Relaxed surfaces of Sc4Sb3 (I-43d)

Miller indices refer to the conventional cell with roughly a = 8.7 Å. A slab's termination, or an adsorbate's site, needn't be the most stable one. Unless it was free, the lattice is the bulk crystal's, which may come from another functional.

A (310) slab (24 Sb and 32 Sc atoms), relaxed in RPBE with the first 24 atoms held:
56
Lattice="8.7859 0 0 -4.393 13.8918 0 0 0 25.2481" pbc="T T F"
Sb 3.295 9.03 10.505
Sc -1.536 5.004 10.781
Sb 2.196 1.736 11.547
Sb 4.393 5.209 11.547
Sc 0.661 10.277 11.618
Sc 8.125 0.971 11.753
Sc 5.928 7.917 11.753
Sb 1.098 13.197 11.894
Sc 1.536 4.586 12.036
Sc 3.732 11.531 12.036
Sc 5.054 2.225 12.171
Sb 0 7.293 12.241
Sb -2.196 10.766 12.241
Sc 2.857 7.499 13.007
Sb -1.098 3.473 13.283
Sc -1.536 13.339 13.56
Sb 2.196 10.072 14.325
Sb 4.393 13.544 14.325
Sc 5.054 4.721 14.396
Sc 1.536 2.36 14.531
Sc -0.661 9.306 14.531
Sb 5.491 7.64 14.672
Sc -0.661 5.975 14.814
Sc 1.536 12.921 14.814
Sb 3.387 0.796 7.739
Sc -1.258 4.734 7.756
Sc 2.669 10.585 8.308
Sb -2.178 7.301 8.557
Sb -0.096 10.845 8.636
Sc 0.892 1.803 8.847
Sb 1.43 4.889 8.768
Sc 1.439 13.614 9.037
Sc 3.878 6.592 9.103
Sb 4.352 12.754 9.218
Sc 3.897 3.183 9.319
Sb 6.812 2.463 9.36
Sc 0.57 7.779 9.433
Sc -2.855 10.078 9.361
Sc -1.598 13.081 10.178
Sb 4.452 1.78 14.93
Sb 2.198 5.203 15.014
Sc 5 10.545 14.96
Sc 7.249 2.067 16.082
Sb -1.248 11.677 16.18
Sc 2.935 7.786 16.313
Sc 3.678 3.684 17.115
Sc 3.743 0.328 17.229
Sb 6.429 4.707 17.242
Sc 1.557 10.708 17.224
Sc -4.014 12.946 17.171
Sb 0.237 7.914 17.329
Sc 6.207 7.679 17.385
Sc 0.558 4.856 17.478
Sb 1.287 1.98 17.66
Sb 4.3 9.926 17.901
Sb 2.051 13.589 17.854

A (310) slab (24 Sb and 32 Sc atoms), relaxed in RPBE with the first 28 atoms held:
56
Lattice="8.7859 0 0 -4.393 13.8918 0 0 0 25.2481" pbc="T T F"
Sb 3.387 0.796 6.489
Sc -1.258 4.734 6.506
Sc 2.669 10.585 7.058
Sb -2.178 7.301 7.307
Sb -0.096 10.845 7.386
Sb 1.43 4.889 7.518
Sc 0.892 1.803 7.597
Sc 1.439 13.614 7.787
Sc 3.878 6.592 7.853
Sb 4.352 12.754 7.968
Sb 6.812 2.463 8.11
Sc 3.897 3.183 8.069
Sc -2.855 10.078 8.111
Sc 0.57 7.779 8.183
Sc -1.598 13.081 8.928
Sb 3.295 9.03 9.255
Sc -1.536 5.004 9.531
Sb 2.196 1.736 10.297
Sb 4.393 5.209 10.297
Sc 0.661 10.277 10.368
Sc 8.125 0.971 10.503
Sc 5.928 7.917 10.503
Sb 1.098 13.197 10.644
Sc 1.536 4.586 10.786
Sc 3.732 11.531 10.786
Sc 5.054 2.225 10.921
Sb 0 7.293 10.991
Sb -2.196 10.766 10.991
Sc 2.853 7.46 11.74
Sb 7.667 3.427 12.097
Sc -1.559 13.325 12.368
Sc 5.087 4.782 13.141
Sb 2.169 10.071 13.051
Sb 4.376 13.579 13.123
Sb 5.518 7.681 13.332
Sc -0.643 9.285 13.349
Sc 1.454 2.363 13.385
Sc -0.638 5.956 13.556
Sc 1.53 12.95 13.585
Sb 4.422 1.801 13.678
Sc 4.984 10.563 13.714
Sb 2.216 5.196 13.771
Sc 7.203 2.084 14.905
Sc 2.961 7.804 15.025
Sb -1.256 11.672 14.963
Sc 3.679 3.683 15.873
Sc 3.738 0.341 15.985
Sb 6.411 4.758 15.997
Sc 1.553 10.7 15.967
Sc -4.021 12.953 15.954
Sc 6.24 7.729 16.059
Sb 0.277 7.893 16.088
Sc 0.552 4.842 16.229
Sb 1.283 1.981 16.484
Sb 4.3 9.932 16.642
Sb 2.037 13.58 16.631

A (310) slab with O added as an adsorbate (1 O, 24 Sb and 32 Sc atoms), relaxed in RPBE with the first 28 atoms held:
57
Lattice="8.7859 0 0 -4.393 13.8918 0 0 0 25.2481" pbc="T T F"
Sb 4.3 9.926 6.097
Sb 2.051 13.589 6.144
Sb 1.287 1.98 6.338
Sc 0.558 4.856 6.52
Sc 6.207 7.679 6.613
Sb 0.237 7.914 6.669
Sc 3.743 0.328 6.769
Sb 6.429 4.707 6.756
Sc 1.557 10.708 6.774
Sc -4.014 12.946 6.827
Sc 3.678 3.684 6.884
Sc 2.935 7.786 7.685
Sb -1.248 11.677 7.818
Sc 7.249 2.067 7.916
Sb 2.198 5.203 8.984
Sc 5 10.545 9.038
Sb 4.452 1.78 9.069
Sc -0.661 5.975 9.184
Sc 1.536 12.921 9.184
Sb 5.491 7.64 9.326
Sc 1.536 2.36 9.467
Sc -0.661 9.306 9.467
Sc 5.054 4.721 9.602
Sb 2.196 10.072 9.673
Sb 4.393 13.544 9.673
Sc -1.536 13.339 10.438
Sb -1.098 3.473 10.715
Sc 2.857 7.499 10.991
Sb 0.015 7.316 11.744
Sb -2.24 10.782 11.738
Sc 5.129 2.25 11.883
Sc 1.532 4.614 12.101
Sc 3.684 11.537 12.05
Sb 1.08 13.203 12.09
Sc 5.948 7.917 12.226
Sc 8.167 0.97 12.275
Sb 2.232 1.783 12.419
Sb 4.414 5.211 12.437
Sc 0.619 10.307 12.447
Sc -1.484 5.069 13.21
Sb 3.257 8.917 13.469
Sc -1.675 13.118 13.792
Sb 6.754 2.44 14.531
Sc 0.589 7.769 14.561
Sc -2.943 10.181 14.585
Sb 4.285 12.803 14.806
Sc 3.898 3.265 14.871
Sc 1.355 13.614 14.953
Sc 0.857 1.869 15.123
Sb 1.037 4.883 15.15
Sc 3.91 6.41 15.051
Sb -2.192 7.49 15.325
Sb -0.181 10.895 15.395
Sc 2.582 10.587 15.572
O 4.553 4.763 16.09
Sc 6.534 4.803 16.218
Sb 3.293 0.778 16.261

A (310) slab with O added as an adsorbate (1 O, 24 Sb and 32 Sc atoms), relaxed in RPBE with the first 28 atoms held:
57
Lattice="8.7859 0 0 -4.393 13.8918 0 0 0 25.2481" pbc="T T F"
Sb 3.387 0.796 6.489
Sc -1.258 4.734 6.506
Sc 2.669 10.585 7.058
Sb -2.178 7.301 7.307
Sb -0.096 10.845 7.386
Sb 1.43 4.889 7.518
Sc 0.892 1.803 7.597
Sc 1.439 13.614 7.787
Sc 3.878 6.592 7.853
Sb 4.352 12.754 7.968
Sb 6.812 2.463 8.11
Sc 3.897 3.183 8.069
Sc -2.855 10.078 8.111
Sc 0.57 7.779 8.183
Sc -1.598 13.081 8.928
Sb 3.295 9.03 9.255
Sc -1.536 5.004 9.531
Sb 2.196 1.736 10.297
Sb 4.393 5.209 10.297
Sc 0.661 10.277 10.368
Sc 8.125 0.971 10.503
Sc 5.928 7.917 10.503
Sb 1.098 13.197 10.644
Sc 1.536 4.586 10.786
Sc 3.732 11.531 10.786
Sc 5.054 2.225 10.921
Sb 0 7.293 10.991
Sb -2.196 10.766 10.991
Sc 2.867 7.498 11.782
Sb 7.678 3.414 12.107
Sc -1.541 13.317 12.372
Sb 2.165 10.104 12.985
Sb 4.385 13.54 13.108
Sc 5.12 4.76 13.164
Sc -0.669 9.313 13.288
Sc 1.474 2.297 13.384
Sb 5.507 7.637 13.366
Sb 2.22 5.101 13.59
Sc -0.606 5.944 13.569
Sc 1.539 12.922 13.579
Sb 4.453 1.788 13.707
Sc 4.935 10.479 13.777
Sc 7.227 2.048 14.938
Sb -1.253 11.661 14.963
Sc 3.088 7.081 15.609
Sb 0.318 7.939 15.869
Sc 1.664 10.609 15.903
Sc -3.986 12.918 15.931
Sc 3.76 0.314 16.004
Sc 3.685 3.821 15.975
Sb 6.511 4.737 16.003
Sc 6.328 7.692 16.074
Sc 0.761 4.873 16.32
Sb 1.29 1.931 16.456
Sb 2.06 13.505 16.627
O 2.674 5.415 16.725
Sb 4.31 9.755 16.676

A (310) slab (24 Sb and 32 Sc atoms), relaxed in RPBE with the first 28 atoms held:
56
Lattice="8.7859 0 0 -4.393 13.8918 0 0 0 25.2481" pbc="T T F"
Sb 4.3 9.926 6.097
Sb 2.051 13.589 6.144
Sb 1.287 1.98 6.338
Sc 0.558 4.856 6.52
Sc 6.207 7.679 6.613
Sb 0.237 7.914 6.669
Sc 3.743 0.328 6.769
Sb 6.429 4.707 6.756
Sc 1.557 10.708 6.774
Sc -4.014 12.946 6.827
Sc 3.678 3.684 6.884
Sc 2.935 7.786 7.685
Sb -1.248 11.677 7.818
Sc 7.249 2.067 7.916
Sb 2.198 5.203 8.984
Sc 5 10.545 9.038
Sb 4.452 1.78 9.069
Sc -0.661 5.975 9.184
Sc 1.536 12.921 9.184
Sb 5.491 7.64 9.326
Sc 1.536 2.36 9.467
Sc -0.661 9.306 9.467
Sc 5.054 4.721 9.602
Sb 2.196 10.072 9.673
Sb 4.393 13.544 9.673
Sc -1.536 13.339 10.438
Sb -1.098 3.473 10.715
Sc 2.857 7.499 10.991
Sb 0 7.275 11.766
Sb -2.192 10.79 11.75
Sc 5.18 2.193 11.863
Sc 3.733 11.559 12.032
Sb 1.129 13.181 12.099
Sc 5.938 7.955 12.19
Sc 8.246 0.961 12.271
Sb 4.255 5.138 12.355
Sb 2.284 1.801 12.464
Sc 1.365 4.628 12.474
Sc 0.655 10.273 12.457
Sc 7.004 5.115 13.088
Sb 3.298 8.986 13.426
Sc -1.54 13.103 13.816
Sb 6.958 2.511 14.578
Sc 0.699 7.614 14.55
Sc -2.85 10.112 14.613
Sc 4.034 3.157 14.692
Sc 4.014 6.592 14.804
Sb 4.423 12.779 14.81
Sc 1.531 13.652 14.932
Sc 1.03 1.816 15.196
Sb -2.095 7.354 15.359
Sb -0.089 10.838 15.403
Sb 1.798 4.893 15.621
Sc 2.68 10.595 15.594
Sc -0.996 4.828 16.026
Sb 3.513 0.768 16.267
